Relaxed structures from a DFT study of a recoiling N atom in AlN (P63mc); wurtzite structure, bonded to 4 Al, 192-atom cell at 0 K, 32° from pointing at a bonded neighbour, on a line that passes 1.0 Å from the Al atom 1.6 Å ahead

They can include metastable forms, forms that only their symmetry keeps from distorting, and reference structures, such as a clean host or a free molecule. Many lattices were held, and may come from another functional. Learned potentials proposed many of the starting structures, and made any amorphous part.

A supercell after a recoil (96 Al and 96 N atoms), relaxed in r2SCAN:
192
Lattice="4.6548 8.0624 -9.9511 -4.6548 -8.0624 -9.9511 -4.6548 13.4373 0" pbc="T T T"
Al -1.526 4.436 -19.885
N -0.003 1.783 -18.079
N -1.512 4.437 -17.987
N -3.071 7.115 -17.979
N -4.62 9.803 -17.977
N -3.072 12.501 -17.982
Al -1.508 0.851 -17.394
Al -3.072 3.53 -17.382
Al -1.53 6.222 -17.383
Al -3.074 8.905 -17.388
Al -4.618 11.593 -17.378
Al -0.024 3.5 -17.345
N -3.072 14.853 -15.85
N -1.491 0.849 -15.498
N -3.069 3.532 -15.488
N -0.008 3.608 -15.479
N -4.629 6.214 -15.494
N -1.532 6.236 -15.491
N -6.195 8.881 -15.499
N -3.075 8.893 -15.488
N 0.048 8.878 -15.499
N -4.642 11.52 -15.489
N -1.505 11.514 -15.49
Al -1.487 -0.942 -14.889
Al -3.053 1.737 -14.898
Al 0.047 1.761 -14.86
Al -4.626 4.42 -14.909
Al 1.585 4.426 -14.892
Al -1.544 4.459 -14.877
Al -6.185 7.1 -14.91
Al -3.082 7.111 -14.9
Al 0.03 7.1 -14.896
Al -4.651 9.749 -14.902
Al -1.498 9.743 -14.893
Al -1.536 15.194 -14.858
Al -3.072 12.191 -14.735
N -3.072 13.941 -14.651
N -3.075 -3.631 -13.007
N -4.624 -0.947 -13.001
N -1.511 -0.947 -12.986
N -3.08 1.738 -13.001
N -0.033 1.811 -12.952
N -4.626 4.42 -13.012
N 1.583 4.438 -12.995
N -1.536 4.451 -12.986
N -6.181 7.104 -13.005
N -3.075 7.114 -13.004
N 0.037 7.105 -13.002
N -4.64 9.768 -13.001
N -1.505 9.763 -12.994
N 1.577 9.804 -13.01
N 0.018 12.488 -12.99
N -1.457 15.247 -12.952
N -3.072 12.31 -12.84
Al -3.072 14.246 -12.642
Al -3.071 -1.833 -12.43
Al -4.626 0.847 -12.416
Al -1.522 0.858 -12.396
Al -6.176 3.529 -12.42
Al -3.073 3.53 -12.411
Al 0.022 3.561 -12.383
Al -7.731 6.214 -12.426
Al -4.618 6.208 -12.428
Al -1.524 6.229 -12.401
Al 1.588 6.219 -12.407
Al -6.185 8.894 -12.437
Al -3.074 8.9 -12.408
Al 0.042 8.889 -12.405
Al 1.576 11.597 -12.419
Al 0.032 14.291 -12.399
Al -1.51 16.997 -12.387
Al -4.654 11.543 -12.349
Al -1.489 11.54 -12.346
N -3.073 14.274 -10.587
N -4.625 -4.511 -10.538
N -6.177 -1.84 -10.519
N -3.078 -1.842 -10.507
N -4.625 0.844 -10.514
N -1.53 0.839 -10.499
N -6.176 3.53 -10.522
N -3.075 3.532 -10.511
N 0.031 3.552 -10.489
N -7.729 6.222 -10.523
N -4.613 6.212 -10.538
N -1.519 6.226 -10.505
N 1.587 6.225 -10.51
N -6.181 8.918 -10.529
N -3.077 8.905 -10.506
N 0.035 8.899 -10.507
N 3.123 8.903 -10.541
N -4.651 11.574 -10.467
N -1.492 11.57 -10.465
N 1.592 11.592 -10.517
N 0.04 14.274 -10.503
N -1.521 16.987 -10.493
N 0.031 19.663 -10.516
Al -4.647 -6.31 -9.99
Al -3.075 -3.633 -10.02
Al 0.053 1.732 -9.966
Al -6.156 7.12 -9.986
Al -3.068 12.5 -9.973
Al -1.541 15.167 -9.969
Al -4.636 -0.943 -9.933
Al -1.523 -0.943 -9.915
Al -6.179 1.739 -9.93
Al -3.073 1.743 -9.923
Al -7.727 4.421 -9.937
Al -4.627 4.426 -9.929
Al -1.524 4.431 -9.917
Al 1.584 4.436 -9.911
Al -3.073 7.113 -9.922
Al 0.036 7.112 -9.915
Al 3.137 7.119 -9.925
Al -4.624 9.796 -9.909
Al -1.516 9.787 -9.904
Al 1.583 9.801 -9.926
Al 0.042 12.489 -9.911
Al 1.577 15.181 -9.926
Al 0.032 17.868 -9.922
N -6.14 7.154 -8.125
N -4.624 -0.962 -8.035
N -1.53 -0.957 -8.02
N -6.177 1.734 -8.032
N -3.079 1.742 -8.024
N 0.031 1.738 -8.044
N -4.64 4.43 -8.03
N -1.531 4.429 -8.019
N 1.582 4.436 -8.014
N -3.076 7.114 -8.024
N 0.035 7.114 -8.018
N 3.145 7.121 -8.025
N -4.63 9.803 -8.019
N -1.521 9.793 -8.012
N 1.586 9.804 -8.027
N -3.071 12.491 -8.05
N 0.041 12.49 -8.017
N -1.524 15.174 -8.049
Al -7.727 6.272 -7.621
Al -1.523 11.596 -7.45
Al -3.072 14.28 -7.458
Al -1.523 16.962 -7.452
Al -3.075 -1.812 -7.424
Al -4.625 0.844 -7.441
Al -1.519 0.856 -7.445
Al -6.185 3.527 -7.428
Al -3.085 3.538 -7.433
Al 0.027 3.53 -7.448
Al -4.635 6.222 -7.442
Al -1.522 6.221 -7.434
Al 1.591 6.226 -7.427
Al -6.117 8.868 -7.386
Al -3.067 8.901 -7.425
Al 0.038 8.905 -7.43
Al -4.612 11.602 -7.444
Al 0.025 14.285 -7.447
N -3.069 -1.848 -5.552
N -3.077 14.281 -5.552
N -1.522 0.849 -5.546
N -3.091 3.538 -5.536
N 0.022 3.535 -5.542
N -4.65 6.222 -5.548
N -1.525 6.226 -5.538
N 1.595 6.229 -5.528
N -3.068 8.909 -5.532
N 0.044 8.909 -5.536
N -6.133 8.981 -5.523
N -4.609 11.617 -5.549
N -1.521 11.592 -5.548
Al -1.511 -0.944 -4.959
Al -3.076 1.743 -4.957
Al 0.03 1.742 -4.962
Al -1.535 4.432 -4.96
Al 1.579 4.431 -4.965
Al 0.034 7.118 -4.951
Al -1.512 9.801 -4.952
Al -3.064 12.497 -4.958
Al -4.66 4.43 -4.939
Al -3.089 7.114 -4.949
Al -4.597 9.839 -4.932
N -1.521 -0.946 -3.063
N 0.028 1.743 -3.056
N -1.529 4.431 -3.06
N -3.067 7.115 -3.053
N -1.521 9.802 -3.054
N -3.07 12.494 -3.058
N -4.61 9.829 -3.041
Al -1.53 0.843 -2.48
Al 0.021 3.54 -2.496
Al -1.524 6.223 -2.469
Al -3.075 8.907 -2.464
Al -4.621 11.606 -2.462
N -3.073 8.908 -0.565
